Relaxed structures: R-3m CdCN2(01-12) on P63mc GaN(11-20)

3 cells of CdCN2(01-12) on 2 of GaN(11-20), with [01-1-1] along [0001]; the film is strained by +4.0% and −1.7% in the plane and +0.1% along its normal. The learned potential PET-MAD placed the film on the substrate, for up to three pairs of terminations. DFT then relaxed up to 6 Å on each side of the interface, with the rest of the substrate held and the rest of the film rigid, and the same atoms of each slab alone.

The interface (21 C, 21 Cd, 48 Ga and 90 N atoms), relaxed in r2SCAN+rVV10:
180
Lattice="5.1828 0 0 0 11.0241 0 0 0 50.4" pbc="T T F"
N 3.25 0.934 6.661
N 0.658 4.575 6.662
N 3.25 6.446 6.661
N 0.658 10.087 6.662
Ga 5.057 0.725 6.889
Ga 2.465 4.783 6.887
Ga 5.057 6.237 6.889
Ga 2.465 10.295 6.887
N 0.642 1.835 8.248
Ga 2.592 1.857 8.21
N 3.233 3.675 8.248
Ga 5.181 3.653 8.209
N 0.642 7.347 8.248
Ga 2.592 7.369 8.21
N 3.233 9.187 8.248
Ga 5.181 9.165 8.209
N 3.223 0.927 9.838
N 0.632 4.583 9.837
N 3.223 6.439 9.838
N 0.632 10.095 9.837
Ga 5.177 0.911 9.865
Ga 2.586 4.6 9.865
Ga 5.177 6.424 9.865
Ga 2.586 10.112 9.865
N 0.639 1.837 11.432
Ga 2.591 1.837 11.432
Ga 0 3.675 11.432
N 3.23 3.675 11.432
N 0.639 7.349 11.432
Ga 2.591 7.349 11.432
Ga 0 9.187 11.432
N 3.23 9.187 11.432
Ga 0 0.919 13.023
N 3.23 0.919 13.023
N 0.639 4.593 13.023
Ga 2.591 4.593 13.023
Ga 0 6.431 13.023
N 3.23 6.431 13.023
N 0.639 10.105 13.023
Ga 2.591 10.105 13.023
N 0.639 1.837 14.615
Ga 2.591 1.837 14.615
Ga 0 3.675 14.615
N 3.23 3.675 14.615
N 0.639 7.349 14.615
Ga 2.591 7.349 14.615
Ga 0 9.187 14.615
N 3.23 9.187 14.615
Ga 0 0.919 16.206
N 3.23 0.919 16.206
N 0.639 4.593 16.206
Ga 2.591 4.593 16.206
Ga 0 6.431 16.206
N 3.23 6.431 16.206
N 0.639 10.105 16.206
Ga 2.591 10.105 16.206
N 0.639 1.837 17.797
Ga 2.591 1.837 17.797
Ga 0 3.675 17.797
N 3.23 3.675 17.797
N 0.639 7.349 17.797
Ga 2.591 7.349 17.797
Ga 0 9.187 17.797
N 3.23 9.187 17.797
N 3.231 0.915 19.374
Ga 5.182 0.916 19.382
N 0.635 4.593 19.396
Ga 2.588 4.587 19.394
Ga 0.009 6.43 19.395
N 3.239 6.42 19.372
N 0.64 10.102 19.39
Ga 2.59 10.106 19.379
Ga 2.576 1.852 20.93
Ga 2.603 7.351 20.925
N 0.629 1.837 20.955
N 3.212 3.686 20.997
Ga 5.169 3.673 20.992
N 0.651 7.345 20.999
Ga 0.007 9.191 20.99
N 3.237 9.187 20.955
N 3.241 0.924 22.525
N 3.269 6.399 22.534
Ga 0.001 0.935 22.593
N 0.608 4.584 22.602
Ga 2.554 4.589 22.631
Ga 0.033 6.404 22.618
N 0.658 10.128 22.583
Ga 2.604 10.138 22.559
Ga 2.561 7.592 23.795
Ga 2.446 1.98 23.883
N 0.627 1.883 24.103
N 3.283 9.238 24.094
Ga 5.163 9.157 24.12
Ga 5.043 3.626 24.152
N 3.147 3.666 24.216
N 0.742 7.369 24.152
N 0.184 4.809 25.819
N 0.409 9.532 26.013
Cd 1.345 7.031 26.33
C 4.323 5.202 26.358
Cd 1.991 3.549 26.519
C 4.529 9.44 26.672
Cd 1.904 10.999 26.673
N 3.256 1.72 26.927
C 4.511 1.749 26.939
N 3.29 5.613 26.869
N 0.516 1.803 27.011
N 3.477 9.298 27.234
N 1.321 7.242 28.556
N 1.589 3.768 28.92
N 1.533 10.897 29.045
C 0.26 7.271 29.178
Cd 2.92 1.824 29.334
Cd 2.969 5.516 29.3
C 0.44 3.728 29.36
Cd 2.954 9.152 29.39
C 0.388 10.984 29.469
N 4.474 3.684 29.796
N 4.388 7.3 29.811
N 4.417 0.046 29.883
N 2.588 1.774 31.63
N 2.588 5.448 31.63
N 2.588 9.123 31.63
Cd 4.074 0.024 32.147
C 1.478 1.859 32.147
Cd 4.074 3.699 32.147
C 1.478 5.533 32.147
Cd 4.074 7.374 32.147
C 1.478 9.208 32.147
N 0.366 1.939 32.663
N 0.366 5.614 32.663
N 0.366 9.288 32.663
N 3.752 3.611 34.453
N 3.752 7.285 34.453
N 3.752 10.96 34.453
C 2.642 0.021 34.97
Cd 0.054 1.862 34.97
C 2.642 3.696 34.97
Cd 0.054 5.537 34.97
C 2.642 7.371 34.97
Cd 0.054 9.211 34.97
N 1.53 0.102 35.486
N 1.53 3.776 35.486
N 1.53 7.451 35.486
N 4.915 1.774 37.276
N 4.915 5.448 37.276
N 4.915 9.123 37.276
Cd 1.218 0.024 37.793
C 3.805 1.859 37.793
Cd 1.218 3.699 37.793
C 3.805 5.533 37.793
Cd 1.218 7.374 37.793
C 3.805 9.208 37.793
N 2.693 1.939 38.309
N 2.693 5.614 38.309
N 2.693 9.288 38.309
N 0.88 0.052 40.111
N 0.88 3.727 40.111
N 0.88 7.402 40.111
C 4.913 0.056 40.541
C 4.913 3.731 40.541
C 4.913 7.405 40.541
Cd 2.32 1.892 40.622
Cd 2.32 5.567 40.622
Cd 2.32 9.242 40.622
N 3.769 0.059 40.976
N 3.769 3.733 40.976
N 3.769 7.408 40.976
N 2.109 1.897 43.023
N 2.109 5.572 43.023
N 2.109 9.247 43.023
Cd 3.594 0.06 43.301
Cd 3.594 3.734 43.301
Cd 3.594 7.409 43.301
C 0.92 1.896 43.381
C 0.92 5.571 43.381
C 0.92 9.245 43.381
N 4.934 1.894 43.72
N 4.934 5.569 43.72
N 4.934 9.244 43.72

The strained slab of R-3m CdCN2(01-12) alone (21 C, 21 Cd and 42 N atoms), relaxed in r2SCAN+rVV10:
84
Lattice="5.1828 0 0 0 11.0241 0 0 0 30.72" pbc="T T F"
N 0.368 1.823 6.594
N 0.368 5.498 6.594
N 0.368 9.173 6.593
C 4.386 1.825 6.954
Cd 1.708 3.662 7.031
C 4.386 5.5 6.954
Cd 1.708 7.337 7.031
C 4.386 9.174 6.954
Cd 1.708 11.012 7.031
N 3.2 1.826 7.325
N 3.2 5.501 7.325
N 3.2 9.176 7.326
N 1.518 3.66 9.333
N 1.518 7.335 9.333
N 1.518 11.009 9.333
Cd 2.967 1.828 9.716
Cd 2.967 5.502 9.716
Cd 2.967 9.177 9.716
C 0.375 3.663 9.778
C 0.375 7.338 9.778
C 0.375 11.013 9.778
N 4.411 3.667 10.217
N 4.411 7.342 10.217
N 4.411 11.017 10.217
N 2.596 1.777 12.021
N 2.596 5.452 12.021
N 2.596 9.126 12.021
Cd 4.081 0.028 12.538
C 1.486 1.862 12.538
Cd 4.081 3.703 12.538
C 1.486 5.537 12.538
Cd 4.081 7.377 12.538
C 1.486 9.211 12.538
N 0.374 1.942 13.054
N 0.374 5.617 13.054
N 0.374 9.292 13.054
N 3.759 3.614 14.844
N 3.759 7.289 14.844
N 3.759 10.964 14.844
C 2.649 0.025 15.361
Cd 0.062 1.865 15.361
C 2.649 3.699 15.361
Cd 0.062 5.54 15.361
C 2.649 7.374 15.361
Cd 0.062 9.215 15.361
N 1.537 0.105 15.877
N 1.537 3.78 15.877
N 1.537 7.454 15.877
N 4.923 1.777 17.666
N 4.923 5.452 17.666
N 4.923 9.126 17.666
Cd 1.225 0.028 18.184
C 3.812 1.862 18.183
Cd 1.225 3.703 18.184
C 3.812 5.537 18.183
Cd 1.225 7.377 18.184
C 3.812 9.211 18.183
N 2.701 1.942 18.699
N 2.701 5.617 18.699
N 2.701 9.292 18.699
N 0.887 0.056 20.502
N 0.887 3.73 20.502
N 0.887 7.405 20.502
C 4.92 0.059 20.931
C 4.92 3.734 20.931
C 4.92 7.409 20.931
Cd 2.328 1.895 21.013
Cd 2.328 5.57 21.013
Cd 2.328 9.245 21.013
N 3.776 0.062 21.367
N 3.776 3.737 21.367
N 3.776 7.411 21.367
N 2.117 1.901 23.414
N 2.117 5.575 23.414
N 2.117 9.25 23.414
Cd 3.602 0.063 23.692
Cd 3.602 3.738 23.692
Cd 3.602 7.412 23.692
C 0.927 1.899 23.772
C 0.927 5.574 23.772
C 0.927 9.249 23.772
N 4.942 1.898 24.111
N 4.942 5.572 24.111
N 4.942 9.247 24.111
